Relaxed crystal structures

Sc4ON3 (Pm-3m), relaxed in r2SCAN:
{"group": "Pm-3m", "cell": {"a": 4.478}, "sites": [["Sc", "1a", 0, 0, 0], ["Sc", "3c", 0, 0.5, 0.5], ["O", "1b", 0.5, 0.5, 0.5], ["N", "3d", 0.5, 0, 0]]}

Sc14ThN15 (I4/m), relaxed in r2SCAN:
{"group": "I4/m", "cell": {"a": 7.214, "c": 13.675}, "sites": [["Th", "2a", 0, 0, 0], ["Sc", "8h", 0.4063, 0.2042, 0], ["Sc", "16i", 0.1031, 0.3055, 0.1699], ["Sc", "4e", 0, 0, 0.3332], ["N", "8h", 0.1052, 0.3124, 0], ["N", "2b", 0, 0, 0.5], ["N", "4e", 0, 0, 0.1738], ["N", "16i", 0.4002, 0.1995, 0.1675]]}

SrSc34O6N29 (I4/m), relaxed in r2SCAN:
{"group": "I4/m", "cell": {"a": 7.124, "c": 31.577}, "sites": [["Sr", "2a", 0, 0, 0], ["Sc", "8h", 0.403, 0.2086, 0], ["Sc", "16i", 0.1025, 0.3075, 0.0748], ["Sc", "16i", 0.3995, 0.2012, 0.1446], ["Sc", "16i", 0.1001, 0.3004, 0.215], ["Sc", "4e", 0, 0, 0.1455], ["Sc", "4e", 0, 0, 0.2852], ["Sc", "4e", 0, 0, 0.4269], ["O", "8h", 0.1066, 0.3173, 0], ["O", "4e", 0, 0, 0.0754], ["N", "16i", 0.3974, 0.1975, 0.0704], ["N", "16i", 0.1003, 0.3, 0.1424], ["N", "16i", 0.4, 0.1999, 0.2142], ["N", "4e", 0, 0, 0.2142], ["N", "4e", 0, 0, 0.3573], ["N", "2b", 0, 0, 0.5]]}

SrSc34O3N32 (I4/m), relaxed in r2SCAN:
{"group": "I4/m", "cell": {"a": 7.143, "c": 31.531}, "sites": [["Sr", "2a", 0, 0, 0], ["Sc", "8h", 0.3985, 0.1971, 0], ["Sc", "16i", 0.1042, 0.3079, 0.0726], ["Sc", "16i", 0.3988, 0.1996, 0.1439], ["Sc", "16i", 0.1002, 0.3003, 0.2147], ["Sc", "4e", 0, 0, 0.1447], ["Sc", "4e", 0, 0, 0.2854], ["Sc", "4e", 0, 0, 0.4262], ["N", "8h", 0.1073, 0.3198, 0], ["O", "4e", 0, 0, 0.0762], ["N", "16i", 0.3985, 0.201, 0.0716], ["N", "16i", 0.0998, 0.2999, 0.1428], ["N", "16i", 0.4, 0.2001, 0.2143], ["N", "4e", 0, 0, 0.2144], ["N", "4e", 0, 0, 0.3573], ["O", "2b", 0, 0, 0.5]]}

SrSc34O5N30 (I4/m), relaxed in r2SCAN:
{"group": "I4/m", "cell": {"a": 7.138, "c": 31.486}, "sites": [["Sr", "2a", 0, 0, 0], ["Sc", "8h", 0.3979, 0.196, 0], ["Sc", "16i", 0.1047, 0.3076, 0.0723], ["Sc", "16i", 0.3968, 0.1947, 0.1438], ["Sc", "16i", 0.101, 0.3008, 0.2147], ["Sc", "4e", 0, 0, 0.1447], ["Sc", "4e", 0, 0, 0.2842], ["Sc", "4e", 0, 0, 0.4279], ["N", "8h", 0.1069, 0.3199, 0], ["O", "4e", 0, 0, 0.0763], ["N", "16i", 0.399, 0.2029, 0.072], ["N", "16i", 0.1002, 0.3009, 0.1429], ["N", "16i", 0.4005, 0.2015, 0.214], ["N", "4e", 0, 0, 0.2147], ["O", "4e", 0, 0, 0.3575], ["O", "2b", 0, 0, 0.5]]}

BaScON (P4/nmm), relaxed in r2SCAN:
{"group": "P4/nmm", "origin": 2, "cell": {"a": 4.107, "c": 7.942}, "sites": [["Ba", "2c", 0.25, 0.25, 0.8275], ["Sc", "2c", 0.25, 0.25, 0.4195], ["N", "2b", 0.75, 0.25, 0.5], ["O", "2c", 0.25, 0.25, 0.1572]]}

SrSc39O5N35 (P4/m), relaxed in r2SCAN:
{"group": "P4/m", "cell": {"a": 7.135, "c": 17.99}, "sites": [["Sr", "1a", 0, 0, 0], ["O", "1c", 0.5, 0.5, 0], ["Sc", "4j", 0.3979, 0.196, 0], ["N", "4j", 0.107, 0.3199, 0], ["Sc", "8l", 0.1047, 0.3076, 0.1267], ["N", "8l", 0.399, 0.2029, 0.1261], ["O", "2g", 0, 0, 0.1335], ["Sc", "2h", 0.5, 0.5, 0.1263], ["Sc", "8l", 0.3968, 0.1947, 0.2519], ["N", "8l", 0.1001, 0.3011, 0.25], ["Sc", "2g", 0, 0, 0.2535], ["O", "2h", 0.5, 0.5, 0.2494], ["Sc", "8l", 0.1008, 0.3002, 0.3763], ["N", "8l", 0.4003, 0.2018, 0.3745], ["N", "2g", 0, 0, 0.3751], ["Sc", "2h", 0.5, 0.5, 0.3782], ["Sc", "4k", 0.3996, 0.1989, 0.5], ["N", "4k", 0.0997, 0.3004, 0.5], ["Sc", "1b", 0, 0, 0.5], ["N", "1d", 0.5, 0.5, 0.5]]}
